Relaxed structures: P63/mmc Mg(0001) on Im-3m Ta(110)

9 cells of Mg(0001) on 10 of Ta(110), with [1-100] along [1-13]; the film is strained by +0.9% and −1.1% in the plane and +0.2% along its normal. The learned potential PET-MAD placed the film on the substrate, for up to three pairs of terminations. DFT then relaxed up to 6 Å on each side of the interface, with the rest of the substrate held and the rest of the film rigid, and the same atoms of each slab alone.

The interface (Mg45Ta50), relaxed in r2SCAN+rVV10:
95
Lattice="0.9509 5.3791 0 -14.2635 0 0 0 0 35.84" pbc="T T F"
Ta -12.361 2.687 6.889
Ta -9.508 2.687 6.889
Ta -6.656 2.687 6.889
Ta -3.803 2.687 6.889
Ta -0.95 2.687 6.889
Ta -10.459 5.377 6.889
Ta -7.607 5.377 6.889
Ta -4.754 5.377 6.889
Ta -1.901 5.377 6.889
Ta 0.952 5.377 6.889
Ta -13.312 1.344 9.094
Ta -10.46 1.344 9.094
Ta -7.607 1.344 9.094
Ta -4.754 1.344 9.094
Ta -1.902 1.344 9.094
Ta -11.411 4.034 9.094
Ta -8.558 4.034 9.094
Ta -5.705 4.034 9.094
Ta -2.852 4.034 9.094
Ta 0 4.034 9.094
Ta -11.411 0 11.459
Ta -8.558 0 11.459
Ta -5.705 0 11.459
Ta -2.853 0 11.459
Ta 0 0 11.459
Ta -12.362 2.69 11.459
Ta -9.509 2.69 11.459
Ta -6.656 2.69 11.459
Ta -3.804 2.69 11.459
Ta -0.951 2.69 11.459
Ta -13.32 1.321 13.76
Ta -10.459 1.324 13.771
Ta -1.904 1.343 13.761
Ta -7.599 1.363 13.785
Ta -4.748 1.37 13.772
Ta -11.416 4.006 13.762
Ta -8.553 4.032 13.781
Ta -2.851 4.046 13.766
Ta -0.006 4.02 13.759
Ta -5.697 4.064 13.778
Ta -12.391 2.64 16.043
Ta -10.498 5.326 16.041
Ta 0.935 5.339 16.048
Ta -8.555 0.03 16.08
Ta -5.664 0.06 16.065
Ta -9.538 2.658 16.064
Ta -3.768 2.714 16.063
Ta -0.946 2.664 16.053
Ta -6.619 2.766 16.073
Ta -1.88 5.373 16.056
Mg -13.188 1.117 18.549
Mg -10.139 0.553 18.6
Mg -1.997 1.423 18.557
Mg -5.06 1.804 18.58
Mg -8.094 2.669 18.646
Mg -11.173 3.594 18.557
Mg 0.016 3.964 18.553
Mg -3.051 4.278 18.563
Mg -6.079 4.825 18.617
Mg -5.382 0.223 21.188
Mg -8.429 0.859 21.179
Mg -11.519 1.573 21.167
Mg -0.329 2.141 21.161
Mg -3.389 2.645 21.171
Mg -6.425 3.212 21.201
Mg -9.496 3.917 21.166
Mg -12.58 4.563 21.16
Mg -1.385 5.082 21.164
Mg -10.17 0.291 23.747
Mg -13.234 0.889 23.747
Mg -2.035 1.487 23.747
Mg -5.099 2.084 23.747
Mg -8.163 2.682 23.747
Mg -11.227 3.28 23.747
Mg -0.027 3.877 23.747
Mg -3.091 4.475 23.747
Mg -6.155 5.073 23.747
Mg -5.388 0.3 26.345
Mg -8.452 0.898 26.345
Mg -11.516 1.496 26.345
Mg -0.316 2.093 26.345
Mg -3.38 2.691 26.345
Mg -6.444 3.289 26.345
Mg -9.508 3.886 26.345
Mg -12.572 4.484 26.345
Mg -1.373 5.082 26.345
Mg -10.169 0.292 28.964
Mg -13.233 0.89 28.964
Mg -2.033 1.487 28.964
Mg -5.097 2.085 28.964
Mg -8.161 2.683 28.964
Mg -11.225 3.28 28.964
Mg -0.026 3.878 28.964
Mg -3.09 4.476 28.964
Mg -6.154 5.073 28.964

The strained slab of P63/mmc Mg(0001) alone (Mg45), relaxed in r2SCAN+rVV10:
45
Lattice="0.9509 5.3791 0 -14.2635 0 0 0 0 24" pbc="T T F"
Mg -10.164 0.278 6.786
Mg -13.227 0.876 6.784
Mg -2.028 1.475 6.786
Mg -5.092 2.072 6.787
Mg -8.156 2.669 6.788
Mg -11.22 3.266 6.784
Mg -0.02 3.865 6.787
Mg -3.085 4.463 6.787
Mg -6.149 5.06 6.789
Mg -5.378 0.291 9.406
Mg -8.443 0.886 9.406
Mg -11.507 1.485 9.404
Mg -0.308 2.084 9.405
Mg -3.371 2.683 9.405
Mg -6.435 3.278 9.405
Mg -9.5 3.875 9.404
Mg -12.564 4.473 9.404
Mg -1.365 5.073 9.405
Mg -10.172 0.275 11.998
Mg -13.236 0.873 11.998
Mg -2.036 1.47 11.998
Mg -5.1 2.068 11.998
Mg -8.164 2.666 11.998
Mg -11.229 3.263 11.998
Mg -0.029 3.861 11.998
Mg -3.093 4.459 11.998
Mg -6.157 5.056 11.998
Mg -5.389 0.284 14.597
Mg -8.454 0.881 14.597
Mg -11.518 1.479 14.597
Mg -0.318 2.077 14.597
Mg -3.382 2.675 14.597
Mg -6.446 3.272 14.597
Mg -9.51 3.87 14.597
Mg -12.574 4.468 14.597
Mg -1.375 5.065 14.597
Mg -10.17 0.276 17.216
Mg -13.234 0.873 17.216
Mg -2.035 1.471 17.216
Mg -5.099 2.069 17.216
Mg -8.163 2.666 17.216
Mg -11.227 3.264 17.216
Mg -0.027 3.862 17.216
Mg -3.091 4.459 17.216
Mg -6.155 5.057 17.216
